Relaxed point defects in TaNbO4 (C2/m)

Each is one defect in a periodic cell, named by the atoms that it adds and removes. Nearby atoms may have rearranged, and its site needn't be the most stable one. Unless it was free, the lattice is the bulk crystal's, which may come from another functional.

One Nb vacancy (Nb15O64Ta16, net moment 1 μB), relaxed in r2SCAN:
95
Lattice="2.5452 7.7434 -6.3859 5.0904 0 -12.7719 -5.5546 15.4868 -19.0567" pbc="T T T"
Nb 1.593 19.375 -33.965
O 1.368 19.343 -31.872
Ta 1.404 19.378 -30.087
Ta 1.382 15.487 -30.048
O -0.536 15.487 -29.652
O -0.48 19.417 -29.671
O 1.667 17.431 -29.638
O 1.527 15.487 -27.728
Nb -0.952 19.344 -27.579
O -0.307 13.407 -27.509
O -0.307 17.568 -27.509
Ta 1.617 13.603 -27.164
Ta 1.617 17.372 -27.164
O -1.173 15.487 -25.486
O -1.177 19.375 -25.486
O 1.714 13.596 -25.38
O 1.714 17.379 -25.379
Ta -1.136 15.487 -23.772
Ta -1.141 19.34 -23.701
O 3.597 9.68 -23.358
O 0.877 11.631 -23.379
O 3.614 13.553 -23.362
Nb 1.526 9.69 -23.28
O 5.8 11.618 -23.309
Nb 1.553 13.568 -23.274
O 0.888 15.487 -23.345
O -3.025 19.301 -23.286
O -0.827 13.548 -23.219
O -2.996 15.487 -23.222
O -0.827 17.427 -23.219
Nb 3.03 9.692 -21.301
O 5.442 9.687 -21.317
O -1.11 11.639 -21.288
Nb 3.093 13.57 -21.297
O 3.712 7.744 -21.22
O 0.985 9.713 -21.245
O 3.743 11.622 -21.22
O 1.046 13.574 -21.205
Nb -3.53 15.487 -21.182
O -1.175 15.487 -21.162
O -2.874 13.53 -21.089
O -2.874 17.444 -21.089
Ta -0.816 13.552 -20.771
Ta -0.816 17.423 -20.771
O 2.864 5.771 -19.197
O 2.864 9.717 -19.196
O -3.757 15.487 -19.066
O 5.639 7.744 -19.025
O -0.794 13.514 -18.99
O -0.794 17.461 -18.99
Ta 2.917 5.818 -17.419
Ta 2.917 9.671 -17.418
O 4.997 5.824 -17.056
O 4.997 9.665 -17.056
O 3.235 7.744 -17.026
O 1.069 9.679 -16.976
O -1.668 11.6 -16.993
O 1.051 13.552 -16.972
O -1.69 15.488 -17.014
Nb 5.706 7.744 -16.937
Nb -0.992 9.664 -16.888
O 3.255 11.614 -16.923
O -3.424 13.544 -16.866
Nb -1.019 13.542 -16.894
O 5.032 7.744 -15.078
O 5.085 3.863 -14.895
O 2.939 5.803 -14.943
Nb 0.548 9.662 -14.911
O 2.939 9.685 -14.943
O -3.655 11.593 -14.902
O -1.56 13.518 -14.859
Nb 0.484 13.54 -14.915
O 1.252 7.744 -14.838
O -1.5 9.658 -14.819
O 1.198 11.61 -14.834
Ta 3.204 3.876 -14.459
Ta 3.284 7.744 -14.433
O 0.355 5.827 -12.796
O 0.355 9.662 -12.796
O 3.231 3.876 -12.675
O 3.345 7.744 -12.642
Ta 0.358 5.815 -11.014
Ta 0.358 9.674 -11.014
Nb 3.028 3.871 -10.581
O 2.41 5.798 -10.642
O 2.41 9.69 -10.642
O 0.697 7.744 -10.513
Nb 3.075 7.744 -10.518
O 2.54 3.881 -8.509
O 0.352 5.801 -8.545
O 2.496 7.744 -8.444
Ta 0.659 3.868 -8.073
Ta 0.624 7.744 -8.051
O 0.686 3.868 -6.289
Nb 0.482 3.874 -4.195
